Relaxed point defects in BaPb2Ti2O7 (Imm2)

Each is one defect in a periodic cell, named by the atoms that it adds and removes. Nearby atoms may have rearranged, and its site needn't be the most stable one. Unless it was free, the lattice is the bulk crystal's, which may come from another functional.

One interstitial Ba atom (Ba10O63Pb18Ti18, charge +2), loosely relaxed in r2SCAN:
109
Lattice="-11.7122 0 0 0 0 -12.4728 -5.8561 -10.4838 -6.2364" pbc="T T T"
O -9.811 -8.509 -16.782
O -5.872 -8.479 -16.802
O -13.692 -8.416 -16.83
Ba -15.613 -10.477 -16.66
Ba -11.803 -10.471 -16.676
O -9.561 -6.488 -14.855
O -13.712 -6.426 -14.947
O -15.655 -8.349 -14.78
O -11.748 -8.344 -14.776
O -6.121 -6.489 -14.845
O -9.852 -10.443 -14.667
O -5.85 -10.426 -14.656
O -13.7 -10.339 -14.669
O -7.841 -8.537 -14.694
Ti -9.864 -8.517 -14.595
Ti -13.706 -8.454 -14.532
Ti -5.839 -8.525 -14.538
Pb -9.799 -3.779 -14.357
Pb -13.669 -3.949 -14.297
Pb -5.93 -3.811 -14.34
Pb -7.902 -6.636 -13.321
O -9.834 -8.388 -12.752
O -7.893 -3.953 -12.831
O -3.882 -3.915 -12.762
O -13.687 -8.373 -12.7
O -5.827 -8.394 -12.699
O -11.751 -3.9 -12.707
O -5.881 -2.039 -12.655
O -1.989 -1.921 -12.688
O -9.805 -2.02 -12.614
Ba -15.601 -10.477 -12.509
Ba -11.769 -10.457 -12.489
Ba -7.836 -10.382 -12.477
Ti -11.79 -1.995 -12.45
Ti -3.903 -2.039 -12.509
Ti -7.835 -1.988 -12.408
Pb -11.761 -6.66 -12.235
Pb -3.876 -6.601 -12.201
O -15.573 -8.577 -10.575
O -11.769 -8.506 -10.581
O -13.706 -6.529 -10.621
O -10.021 -6.528 -10.581
O -7.834 -2.073 -10.567
O -11.803 -1.97 -10.614
O -3.936 -1.993 -10.633
O -9.752 -10.38 -10.497
O -5.892 -10.423 -10.499
O -7.776 -8.255 -10.506
Pb -7.584 -5.919 -10.525
O -5.437 -6.556 -10.404
Ba -9.988 -3.852 -10.391
Ba -1.984 0 -10.43
Ti -5.797 -8.536 -10.306
Ti -13.682 -8.389 -10.273
Ti -9.817 -8.426 -10.305
Pb -5.587 -3.578 -10.177
Pb -13.704 -3.865 -10.045
O -5.79 -8.48 -8.476
O -9.822 -8.415 -8.479
O -11.893 -3.87 -8.472
O -3.879 -3.863 -8.55
O -5.878 -1.97 -8.498
O -2 -1.875 -8.452
Ba -7.839 -10.436 -8.358
O -13.675 -8.398 -8.444
O -7.867 -3.938 -8.388
O -9.812 -1.955 -8.436
Ba -11.758 -10.464 -8.347
Ti -7.861 -2.145 -8.25
Ti -11.74 -2.01 -8.182
Ti -3.895 -1.947 -8.172
Pb -4.145 -6.552 -8.131
Pb -11.683 -6.56 -8.001
Pb -7.924 -6.598 -7.668
O -5.927 -6.53 -6.469
O -9.81 -10.445 -6.352
O -5.86 -10.434 -6.351
O -11.744 -8.472 -6.399
O -7.844 -8.489 -6.377
O -15.63 -8.417 -6.384
O -9.798 -6.526 -6.389
O -7.818 -1.991 -6.404
O -11.761 -1.948 -6.371
O -3.931 -1.938 -6.372
O -13.566 -6.47 -6.332
Ti -13.712 -8.322 -6.189
Ti -9.847 -8.544 -6.13
Ti -5.846 -8.511 -6.146
Pb -13.69 -3.876 -5.984
Pb -9.763 -3.842 -5.938
Pb -5.905 -3.835 -5.947
O -7.82 -3.972 -4.474
O -11.814 -3.913 -4.409
O -3.872 -3.892 -4.386
O -9.798 -2.019 -4.336
O -5.866 -2.004 -4.326
O -1.979 -1.924 -4.312
O -7.817 -0.041 -4.235
Pb -7.837 -6.548 -4.127
Ti -11.766 -2.034 -4.099
Ti -7.827 -1.963 -4.119
Ti -3.909 -2.018 -4.083
Pb -11.868 -6.528 -3.978
Pb -3.922 -6.522 -3.903
O -11.728 -1.974 -2.268
O -7.837 -2.043 -2.286
O -3.942 -1.959 -2.249
Ba -9.742 0 -2.084
O -7.837 -0.06 -0.094

One interstitial Ti atom (Ba9O63Pb18Ti19, charge +4), relaxed in r2SCAN:
109
Lattice="-11.7122 0 0 0 0 -12.4728 -5.8561 -10.4838 -6.2364" pbc="T T T"
O -9.806 -8.52 -16.809
O -5.82 -8.521 -16.811
O -13.671 -8.447 -16.793
Ba -15.617 -10.471 -16.683
Ba -11.724 -10.471 -16.681
O -9.692 -6.585 -14.901
O -5.934 -6.586 -14.903
O -15.599 -8.461 -14.757
O -11.744 -8.466 -14.755
O -13.666 -6.465 -14.794
O -7.812 -8.537 -14.738
Ti -9.84 -8.546 -14.569
Ti -5.799 -8.545 -14.566
Ti -13.675 -8.286 -14.582
Pb -13.664 -3.904 -14.309
Pb -9.867 -3.893 -14.187
Pb -5.726 -3.875 -14.218
Pb -7.819 -6.886 -13.005
O -11.775 -3.916 -12.781
O -3.842 -3.914 -12.783
O -13.673 -8.354 -12.719
O -9.755 -8.441 -12.718
O -5.874 -8.438 -12.714
O -1.957 -1.949 -12.737
O -9.75 -2.091 -12.629
O -5.876 -2.101 -12.629
Ba -15.566 -10.462 -12.488
Ba -11.779 -10.464 -12.491
Ti -11.754 -1.963 -12.486
Ti -3.871 -1.962 -12.481
Ti -7.812 -1.952 -12.357
Pb -11.811 -6.62 -12.263
Pb -3.826 -6.616 -12.264
O -7.835 -4.19 -12.165
O -13.671 -6.439 -10.781
O -7.815 -8.632 -10.597
O -15.668 -8.278 -10.583
O -11.673 -8.286 -10.587
O -9.314 -6.423 -10.615
O -6.33 -6.416 -10.62
Ti -7.824 -5.308 -10.642
O -11.765 -1.986 -10.635
O -3.862 -1.986 -10.632
O -7.811 -1.912 -10.553
O -17.507 -10.422 -10.493
O -9.832 -10.43 -10.496
O -13.673 -10.328 -10.484
Ti -9.703 -8.495 -10.361
Ti -5.93 -8.499 -10.362
Ba -1.957 -0.009 -10.43
Ti -13.673 -8.414 -10.32
Pb -10.216 -3.721 -10.232
Pb -5.425 -3.722 -10.233
Pb -13.672 -3.958 -10.142
O -7.817 -4.218 -9.15
O -11.874 -3.904 -8.557
O -3.758 -3.906 -8.559
O -9.796 -2.131 -8.559
O -5.836 -2.132 -8.556
O -13.67 -8.353 -8.504
O -9.737 -8.407 -8.529
O -5.894 -8.404 -8.528
Ba -15.592 -10.472 -8.369
Ba -11.747 -10.469 -8.371
Ba -7.814 -10.474 -8.388
Ti -7.818 -1.97 -8.428
O -1.96 -1.89 -8.412
O -7.815 -0.125 -8.408
O -11.656 -0.01 -8.422
O -3.971 -0.01 -8.424
Ti -11.764 -1.997 -8.189
Ti -3.869 -2.001 -8.193
Pb -11.681 -6.619 -8.034
Pb -3.949 -6.624 -8.038
Pb -7.81 -6.69 -7.872
O -7.819 -2.219 -6.585
O -15.594 -8.492 -6.434
O -11.742 -8.493 -6.434
O -7.813 -8.52 -6.362
O -9.82 -6.582 -6.403
O -5.808 -6.583 -6.403
O -13.668 -6.506 -6.448
O -11.675 -2.004 -6.379
O -3.953 -2.005 -6.382
Ti -9.79 -8.479 -6.158
Ti -5.836 -8.483 -6.16
Ba -1.959 -0.027 -6.248
Ti -13.668 -8.364 -6.146
Pb -9.739 -3.818 -6.043
Pb -5.886 -3.823 -6.04
Pb -13.674 -3.94 -5.945
O -7.815 -3.997 -4.422
O -11.693 -3.935 -4.415
O -3.943 -3.932 -4.422
O -9.719 -2.006 -4.371
O -5.913 -2.005 -4.371
O -1.959 -1.983 -4.297
Ti -11.696 -2.066 -4.111
Ti -3.927 -2.053 -4.119
Pb -7.816 -6.579 -4.006
Pb -11.588 -6.53 -3.954
Pb -4.048 -6.536 -3.96
Ti -7.814 -2.187 -4.027
O -11.631 -2.03 -2.283
O -4.002 -2.033 -2.287
O -7.813 -2.15 -2.206
O -11.682 -0.014 -0.159
O -3.946 -0.015 -0.157
O -7.81 -0.073 -0.104

One interstitial Ti atom (Ba9O63Pb18Ti19, charge +5, atomic moments summing to 0.9 μB), relaxed in r2SCAN:
109
Lattice="-11.7122 0 0 0 0 -12.4728 -5.8561 -10.4838 -6.2364" pbc="T T T"
O -9.805 -8.511 -16.832
O -5.824 -8.512 -16.83
O -13.677 -8.419 -16.826
Ba -15.605 -10.463 -16.698
Ba -11.736 -10.46 -16.697
O -9.671 -6.597 -14.895
O -5.966 -6.602 -14.891
O -13.676 -6.448 -14.851
O -15.595 -8.448 -14.775
O -11.748 -8.446 -14.777
O -7.817 -8.57 -14.735
Ti -9.841 -8.553 -14.566
Ti -5.785 -8.556 -14.572
Ti -13.669 -8.277 -14.571
Pb -13.662 -3.906 -14.317
Pb -9.849 -3.891 -14.192
Pb -5.748 -3.876 -14.22
Pb -7.801 -6.872 -13.112
O -11.785 -3.91 -12.761
O -3.838 -3.913 -12.761
O -9.776 -8.46 -12.721
O -5.859 -8.463 -12.724
O -13.673 -8.319 -12.721
O -1.959 -1.932 -12.711
O -9.75 -2.103 -12.613
O -5.882 -2.113 -12.615
Ba -15.569 -10.445 -12.452
Ba -11.772 -10.445 -12.452
Ti -11.753 -1.994 -12.474
Ti -3.87 -2.001 -12.474
Ti -7.814 -1.972 -12.331
Pb -11.79 -6.603 -12.235
Pb -3.83 -6.6 -12.242
O -7.833 -4.207 -12.174
O -13.673 -6.422 -10.754
O -9.344 -6.448 -10.692
O -6.299 -6.448 -10.696
Ti -7.822 -5.406 -10.712
O -7.816 -8.637 -10.62
O -15.671 -8.262 -10.559
O -11.674 -8.265 -10.557
O -11.739 -1.989 -10.626
O -3.892 -1.991 -10.626
O -17.504 -10.42 -10.485
O -9.837 -10.42 -10.484
O -13.673 -10.29 -10.464
O -7.814 -1.992 -10.488
Ti -9.691 -8.506 -10.39
Ti -5.938 -8.504 -10.391
Ba -1.958 -0.027 -10.428
Ti -13.671 -8.396 -10.288
Pb -10.161 -3.702 -10.211
Pb -5.476 -3.705 -10.214
Pb -13.671 -3.963 -10.126
O -7.817 -4.544 -9.053
O -11.838 -3.898 -8.56
O -3.795 -3.9 -8.564
O -9.687 -8.367 -8.542
O -5.944 -8.367 -8.545
O -13.674 -8.337 -8.466
O -9.762 -2.127 -8.53
O -5.87 -2.129 -8.531
Ba -15.586 -10.479 -8.361
Ba -11.755 -10.477 -8.362
Ti -7.816 -1.868 -8.379
O -1.961 -1.904 -8.4
O -7.814 -0.052 -8.388
O -11.641 -0.022 -8.439
O -3.99 -0.02 -8.437
Ti -11.757 -1.991 -8.188
Ti -3.875 -1.994 -8.188
Pb -11.625 -6.621 -8.087
Pb -4.005 -6.617 -8.088
Pb -7.816 -6.698 -7.84
O -15.616 -8.434 -6.451
O -11.726 -8.433 -6.45
O -9.693 -6.557 -6.487
O -5.94 -6.559 -6.49
O -7.815 -2.163 -6.544
O -17.525 -10.476 -6.396
O -9.818 -10.478 -6.394
O -7.814 -8.547 -6.37
O -13.676 -6.455 -6.432
O -11.667 -1.997 -6.377
O -3.965 -2 -6.376
Ba -1.959 -0.029 -6.255
Ti -9.784 -8.531 -6.173
Ti -5.845 -8.528 -6.172
Ti -13.672 -8.281 -6.176
Pb -13.664 -3.935 -5.964
Pb -9.753 -3.798 -6.049
Pb -5.874 -3.799 -6.049
O -7.816 -4.009 -4.414
O -11.702 -3.932 -4.417
O -3.931 -3.934 -4.415
O -9.718 -2.004 -4.35
O -5.912 -2.006 -4.349
O -1.96 -1.973 -4.284
Pb -7.814 -6.585 -4.053
Ti -11.698 -2.069 -4.102
Ti -3.92 -2.074 -4.107
Ti -7.813 -2.213 -4.026
Pb -11.604 -6.533 -3.941
Pb -4.008 -6.531 -3.94
O -11.633 -2.037 -2.27
O -4 -2.041 -2.27
O -7.814 -2.173 -2.192
Ba -1.958 0 -2.16
O -7.814 -0.116 -0.069

One interstitial Pb atom (Ba9O63Pb19Ti18, charge +4), loosely relaxed in r2SCAN:
109
Lattice="-11.7122 0 0 0 0 -12.4728 -5.8561 -10.4838 -6.2364" pbc="T T T"
O -9.807 -8.514 -16.811
O -5.829 -8.524 -16.803
O -13.673 -8.446 -16.818
O -9.634 -6.577 -14.876
O -6.015 -6.577 -14.874
O -15.601 -8.464 -14.78
O -11.738 -8.46 -14.772
O -13.679 -6.505 -14.845
O -7.818 -8.559 -14.74
Ti -9.839 -8.556 -14.569
Ti -5.774 -8.575 -14.603
Ti -13.664 -8.346 -14.547
Pb -13.659 -3.929 -14.295
Pb -9.803 -3.9 -14.209
Pb -5.776 -3.869 -14.249
Pb -7.759 -6.868 -13.193
O -5.869 -8.446 -12.758
O -11.757 -3.924 -12.765
O -3.864 -3.924 -12.776
O -9.773 -8.453 -12.735
O -13.678 -8.412 -12.719
O -9.766 -2.052 -12.654
O -5.87 -2.068 -12.66
O -1.962 -1.962 -12.738
Ba -15.575 -10.47 -12.482
Ba -11.775 -10.474 -12.484
Ba -7.811 -10.466 -12.457
O -7.842 -4.12 -12.482
Ti -11.747 -1.989 -12.515
Ti -3.88 -1.995 -12.503
Ti -7.812 -1.958 -12.384
Pb -11.729 -6.598 -12.219
Pb -3.883 -6.6 -12.229
O -13.675 -6.481 -10.738
Pb -7.837 -5.38 -10.671
O -11.7 -8.351 -10.587
O -7.822 -8.442 -10.56
O -15.657 -8.343 -10.588
O -9.693 -6.435 -10.615
O -5.976 -6.434 -10.629
O -11.761 -1.998 -10.647
O -7.813 -1.98 -10.578
O -3.869 -2 -10.643
O -13.678 -10.421 -10.479
O -9.789 -10.419 -10.496
O -5.848 -10.406 -10.497
Ba -9.74 -0.003 -10.461
Ba -5.882 0 -10.453
Ba -1.96 -0.03 -10.444
Ti -9.721 -8.5 -10.337
Ti -5.907 -8.494 -10.326
Ti -13.672 -8.412 -10.322
Pb -10.229 -3.667 -10.2
Pb -5.418 -3.685 -10.176
Pb -13.677 -3.95 -10.132
O -7.796 -4.138 -8.909
O -11.863 -3.893 -8.569
O -3.768 -3.895 -8.559
O -13.678 -8.375 -8.505
O -9.78 -8.432 -8.504
O -5.869 -8.428 -8.497
O -9.809 -2.09 -8.536
O -5.823 -2.086 -8.529
Ba -15.603 -10.471 -8.367
Ba -11.743 -10.47 -8.367
Ba -7.816 -10.474 -8.382
Ti -7.817 -2.007 -8.404
O -1.959 -1.89 -8.411
O -7.816 -0.117 -8.436
O -11.662 -0.014 -8.435
O -3.965 -0.012 -8.427
Ti -11.769 -1.983 -8.162
Ti -3.863 -1.975 -8.161
Pb -11.621 -6.622 -8.055
Pb -3.963 -6.614 -8.037
Pb -7.798 -6.677 -7.807
O -7.824 -2.181 -6.567
O -15.61 -8.478 -6.424
O -11.737 -8.465 -6.43
O -7.816 -8.515 -6.365
O -9.763 -6.573 -6.424
O -5.871 -6.574 -6.411
O -13.699 -6.5 -6.431
O -11.698 -1.992 -6.363
O -3.93 -1.988 -6.36
Ti -9.796 -8.509 -6.162
Ti -5.826 -8.512 -6.159
Ti -13.666 -8.359 -6.165
Pb -13.667 -3.941 -5.956
Pb -9.722 -3.831 -6.007
Pb -5.894 -3.836 -6.001
O -7.82 -3.963 -4.453
O -11.728 -3.941 -4.404
O -3.912 -3.944 -4.416
O -9.748 -2.008 -4.356
O -5.89 -2.01 -4.356
O -1.961 -1.981 -4.3
Pb -7.81 -6.581 -4.078
Ti -11.712 -2.078 -4.1
Ti -3.905 -2.07 -4.11
Ti -7.814 -2.1 -4.048
Pb -11.627 -6.553 -3.934
Pb -3.95 -6.549 -3.942
O -11.671 -2.015 -2.271
O -3.971 -2.025 -2.279
O -7.816 -2.128 -2.227
O -7.811 -0.062 -0.111
O -11.699 -0.001 -0.146
O -3.94 -0.003 -0.146

One interstitial Pb atom (Ba9O63Pb19Ti18, charge +2), relaxed in r2SCAN:
109
Lattice="-11.7122 0 0 0 0 -12.4728 -5.8561 -10.4838 -6.2364" pbc="T T T"
O -13.675 -8.427 -16.858
O -9.788 -8.526 -16.81
O -5.85 -8.535 -16.802
O -13.656 -6.453 -14.966
O -9.536 -6.549 -14.86
O -6.118 -6.543 -14.859
O -15.624 -8.377 -14.794
O -11.718 -8.387 -14.798
O -17.524 -10.482 -14.684
O -13.671 -10.36 -14.68
O -7.822 -8.596 -14.707
Ti -9.831 -8.541 -14.587
Ti -5.799 -8.537 -14.6
Ti -13.671 -8.477 -14.527
Pb -13.662 -3.989 -14.327
Pb -9.734 -3.843 -14.336
Pb -5.897 -3.847 -14.344
Pb -7.811 -6.736 -13.283
O -7.811 -3.995 -12.861
O -5.827 -8.422 -12.756
O -11.77 -3.936 -12.763
O -3.868 -3.938 -12.761
O -13.669 -8.396 -12.703
O -9.813 -8.421 -12.741
O -9.774 -2.068 -12.666
O -5.855 -2.065 -12.67
O -1.962 -1.943 -12.686
Ba -15.588 -10.476 -12.501
Ba -11.757 -10.479 -12.5
Ba -7.814 -10.404 -12.477
Ti -3.881 -2.057 -12.519
Ti -11.749 -2.047 -12.516
Ti -7.81 -2.033 -12.405
Pb -11.728 -6.624 -12.19
Pb -3.911 -6.627 -12.203
O -15.584 -8.529 -10.591
O -11.766 -8.534 -10.586
O -13.671 -6.526 -10.625
Pb -7.82 -5.717 -10.561
O -7.813 -2.108 -10.566
O -11.721 -2.017 -10.644
O -3.915 -2.022 -10.645
O -9.747 -10.421 -10.51
O -5.887 -10.418 -10.512
O -7.823 -8.262 -10.526
O -10.075 -6.543 -10.471
O -5.589 -6.549 -10.532
Ba -9.711 -0.01 -10.459
Ba -5.916 -0.012 -10.459
Ba -1.964 -0.038 -10.463
Ti -9.785 -8.479 -10.32
Ti -5.841 -8.468 -10.314
Ti -13.673 -8.395 -10.292
Pb -10.1 -3.652 -10.206
Pb -5.515 -3.667 -10.201
Pb -13.664 -3.917 -10.093
O -11.788 -3.893 -8.583
O -3.831 -3.897 -8.58
O -9.826 -8.471 -8.487
O -5.817 -8.463 -8.486
O -13.68 -8.425 -8.461
O -9.782 -2.006 -8.517
O -5.849 -2.022 -8.513
O -1.958 -1.919 -8.47
Ba -7.814 -10.466 -8.374
O -7.836 -3.986 -8.382
O -3.968 -0.004 -8.445
Ti -7.814 -2.188 -8.279
Ti -11.745 -1.971 -8.196
Ti -3.879 -1.975 -8.193
Pb -11.512 -6.591 -8.134
Pb -4.036 -6.585 -8.065
Pb -7.786 -6.653 -7.728
O -9.731 -6.556 -6.47
O -17.555 -10.475 -6.37
O -9.799 -10.463 -6.37
O -15.62 -8.491 -6.414
O -7.815 -8.519 -6.39
O -11.734 -8.448 -6.413
O -5.877 -6.563 -6.431
O -13.751 -6.484 -6.359
O -11.725 -1.966 -6.398
O -7.818 -2.01 -6.439
O -3.904 -1.968 -6.397
Ti -9.811 -8.551 -6.158
Ti -5.814 -8.557 -6.151
Ti -13.668 -8.324 -6.224
Pb -13.662 -3.904 -5.978
Pb -9.732 -3.871 -5.968
Pb -5.88 -3.869 -5.953
O -7.813 -3.999 -4.504
O -11.793 -3.92 -4.413
O -3.836 -3.923 -4.422
O -9.782 -2.034 -4.352
O -5.848 -2.035 -4.352
O -1.96 -1.944 -4.334
O -7.817 -0.06 -4.249
Pb -7.809 -6.57 -4.139
Ti -11.736 -2.038 -4.104
Ti -7.817 -1.986 -4.136
Ti -3.887 -2.04 -4.102
Pb -3.799 -6.565 -3.981
Pb -11.764 -6.563 -3.946
O -7.819 -2.08 -2.313
O -11.709 -1.987 -2.27
O -3.92 -1.987 -2.269
Ba -9.736 -0.011 -2.117
Ba -5.897 -0.01 -2.116
O -7.812 -0.112 -0.106

One interstitial Pb atom (Ba9O63Pb19Ti18, charge +5, atomic moments summing to 0.9 μB), loosely relaxed in r2SCAN:
109
Lattice="-11.7122 0 0 0 0 -12.4728 -5.8561 -10.4838 -6.2364" pbc="T T T"
O -9.806 -8.513 -16.831
O -5.824 -8.512 -16.83
O -13.674 -8.409 -16.842
Ba -15.593 -10.477 -16.719
Ba -11.749 -10.477 -16.72
O -9.564 -6.572 -14.913
O -6.069 -6.571 -14.915
O -13.669 -6.448 -14.895
O -15.6 -8.416 -14.809
O -11.743 -8.419 -14.81
O -7.815 -8.621 -14.75
Ti -9.857 -8.589 -14.599
Ti -5.776 -8.588 -14.599
Ti -13.673 -8.281 -14.545
Pb -13.666 -3.926 -14.313
Pb -5.815 -3.856 -14.254
Pb -9.813 -3.86 -14.246
Pb -7.813 -6.793 -13.419
O -9.803 -8.433 -12.772
O -5.829 -8.434 -12.773
O -13.671 -8.372 -12.729
O -11.781 -3.931 -12.748
O -3.847 -3.936 -12.747
O -1.958 -1.944 -12.693
O -9.762 -2.088 -12.623
O -5.867 -2.092 -12.623
Ba -7.815 -10.415 -12.479
O -7.823 -4.144 -12.482
Ti -3.875 -2.054 -12.463
Ti -11.754 -2.047 -12.462
O -7.815 -0.132 -12.54
Ba -15.585 -10.43 -12.445
Ba -11.756 -10.43 -12.447
Ti -7.814 -2.004 -12.333
Pb -11.747 -6.587 -12.204
Pb -3.884 -6.588 -12.206
Pb -7.814 -5.765 -10.834
O -13.673 -6.493 -10.67
O -7.815 -8.245 -10.556
O -9.857 -6.442 -10.606
O -5.77 -6.442 -10.603
O -11.742 -2.011 -10.615
O -3.889 -2.013 -10.617
O -9.739 -10.375 -10.49
O -5.891 -10.375 -10.491
O -15.64 -8.376 -10.542
O -11.703 -8.373 -10.542
O -7.816 -2.061 -10.485
Ba -1.959 -0.044 -10.452
O -13.671 -10.412 -10.449
Ti -9.757 -8.497 -10.319
Ti -5.87 -8.498 -10.314
Ti -13.672 -8.411 -10.268
Pb -10.078 -3.702 -10.18
Pb -5.554 -3.705 -10.176
Pb -13.671 -3.963 -10.094
O -7.813 -4.65 -8.963
O -9.764 -8.416 -8.482
O -5.867 -8.42 -8.48
O -11.821 -3.899 -8.541
O -3.809 -3.901 -8.54
O -9.746 -2.101 -8.494
O -5.882 -2.101 -8.492
O -11.629 -0.022 -8.453
O -4 -0.023 -8.453
O -13.672 -8.386 -8.448
O -1.958 -1.899 -8.399
O -7.814 -0.007 -8.414
Ti -7.815 -1.811 -8.343
Ti -11.754 -1.999 -8.183
Ti -3.872 -1.998 -8.183
Pb -11.583 -6.591 -8.085
Pb -4.032 -6.583 -8.078
Pb -7.813 -6.664 -7.749
O -9.692 -6.534 -6.465
O -5.935 -6.537 -6.464
O -7.815 -2.092 -6.517
O -17.533 -10.471 -6.373
O -9.81 -10.47 -6.373
O -7.815 -8.542 -6.376
O -15.616 -8.435 -6.423
O -11.728 -8.426 -6.424
O -13.684 -6.442 -6.39
O -11.69 -1.975 -6.375
O -3.939 -1.975 -6.374
Ti -9.806 -8.568 -6.18
Ti -5.824 -8.566 -6.179
Ti -13.673 -8.268 -6.196
Pb -13.669 -3.913 -5.993
Pb -9.746 -3.784 -6.013
Pb -5.881 -3.784 -6.01
O -7.815 -3.946 -4.455
O -11.726 -3.937 -4.415
O -3.905 -3.936 -4.418
O -9.754 -1.986 -4.338
O -5.874 -1.984 -4.338
O -1.958 -1.969 -4.307
Pb -7.816 -6.57 -4.212
Ti -11.725 -2.087 -4.101
Ti -7.813 -2.09 -4.059
Ti -3.899 -2.087 -4.103
Pb -11.668 -6.557 -3.974
Pb -3.954 -6.558 -3.976
O -11.67 -2.026 -2.271
O -3.961 -2.03 -2.271
O -7.814 -2.156 -2.225
Ba -9.727 -0.022 -2.103
Ba -5.901 -0.02 -2.102
Ba -1.958 -0.013 -2.137

One interstitial Pb atom (Ba9O63Pb19Ti18, charge +3, atomic moments summing to 0.9 μB), loosely relaxed in r2SCAN:
109
Lattice="-11.7122 0 0 0 0 -12.4728 -5.8561 -10.4838 -6.2364" pbc="T T T"
O -13.673 -8.417 -16.855
O -9.788 -8.525 -16.803
O -5.841 -8.524 -16.805
O -9.548 -6.553 -14.853
O -6.085 -6.556 -14.854
O -13.668 -6.474 -14.926
O -15.618 -8.396 -14.781
O -11.721 -8.399 -14.781
O -13.672 -10.39 -14.671
O -7.814 -8.594 -14.716
Ti -9.835 -8.56 -14.596
Ti -5.794 -8.557 -14.593
Ti -13.669 -8.489 -14.513
Pb -13.666 -3.979 -14.307
Pb -9.768 -3.862 -14.277
Pb -5.866 -3.863 -14.281
Pb -7.819 -6.804 -13.274
O -9.792 -8.439 -12.753
O -5.839 -8.439 -12.751
O -11.749 -3.929 -12.761
O -3.882 -3.93 -12.761
O -13.672 -8.413 -12.69
O -7.821 -4.036 -12.688
O -9.771 -2.043 -12.66
O -5.865 -2.047 -12.659
O -1.961 -1.956 -12.7
Ba -7.813 -10.436 -12.466
Ti -11.75 -2.019 -12.517
Ti -3.882 -2.029 -12.517
Ti -7.817 -1.994 -12.395
Pb -11.71 -6.625 -12.228
Pb -3.918 -6.629 -12.229
O -13.672 -6.511 -10.665
O -15.609 -8.459 -10.595
O -11.73 -8.458 -10.596
O -7.812 -8.333 -10.554
O -9.914 -6.503 -10.596
O -5.709 -6.505 -10.579
Pb -7.81 -5.587 -10.629
O -11.735 -2.017 -10.646
O -7.817 -2.03 -10.572
O -3.896 -2.017 -10.646
O -9.757 -10.421 -10.503
O -5.871 -10.427 -10.502
Ba -9.727 -0.001 -10.453
Ba -5.904 -0.003 -10.454
Ba -1.959 -0.039 -10.453
Ti -9.751 -8.489 -10.329
Ti -5.877 -8.487 -10.325
Ti -13.668 -8.375 -10.316
Pb -10.144 -3.659 -10.2
Pb -5.483 -3.659 -10.198
Pb -13.669 -3.92 -10.111
O -7.819 -3.995 -8.604
O -11.811 -3.89 -8.588
O -3.819 -3.892 -8.588
O -5.843 -8.451 -8.5
O -13.669 -8.415 -8.493
O -9.787 -8.445 -8.502
O -9.793 -2.021 -8.528
O -5.841 -2.025 -8.528
O -1.96 -1.917 -8.451
Ba -15.6 -10.474 -8.36
Ba -11.74 -10.477 -8.36
Ba -7.816 -10.471 -8.374
O -11.666 -0.007 -8.438
O -3.964 -0.008 -8.438
Ti -7.816 -2.165 -8.334
Ti -11.752 -1.978 -8.18
Ti -3.875 -1.981 -8.178
Pb -11.604 -6.589 -8.055
Pb -4.026 -6.589 -8.057
Pb -7.818 -6.665 -7.781
O -9.727 -6.561 -6.451
O -5.9 -6.561 -6.451
O -7.816 -2.081 -6.498
O -17.556 -10.47 -6.37
O -9.788 -10.468 -6.371
O -15.616 -8.46 -6.428
O -11.723 -8.46 -6.428
O -7.813 -8.505 -6.391
O -13.67 -6.501 -6.441
O -11.718 -1.984 -6.382
O -3.909 -1.984 -6.381
Ba -5.901 -0.008 -6.25
Ti -9.805 -8.535 -6.153
Ti -5.824 -8.53 -6.154
Ti -13.67 -8.364 -6.212
Ba -9.728 -0.007 -6.249
Pb -13.667 -3.915 -5.965
Pb -9.738 -3.87 -5.95
Pb -5.89 -3.871 -5.949
O -7.814 -3.985 -4.483
O -11.772 -3.934 -4.409
O -3.86 -3.935 -4.409
O -9.77 -2.039 -4.342
O -5.858 -2.037 -4.344
O -1.959 -1.966 -4.316
O -7.814 -0.061 -4.246
Pb -7.817 -6.553 -4.118
Ti -11.73 -2.053 -4.093
Ti -3.896 -2.06 -4.094
Ti -7.815 -2.013 -4.085
Pb -11.782 -6.566 -3.928
Pb -3.841 -6.57 -3.928
O -7.814 -2.102 -2.259
O -11.692 -1.999 -2.263
O -3.94 -2.003 -2.263
O -7.815 -0.064 -0.109
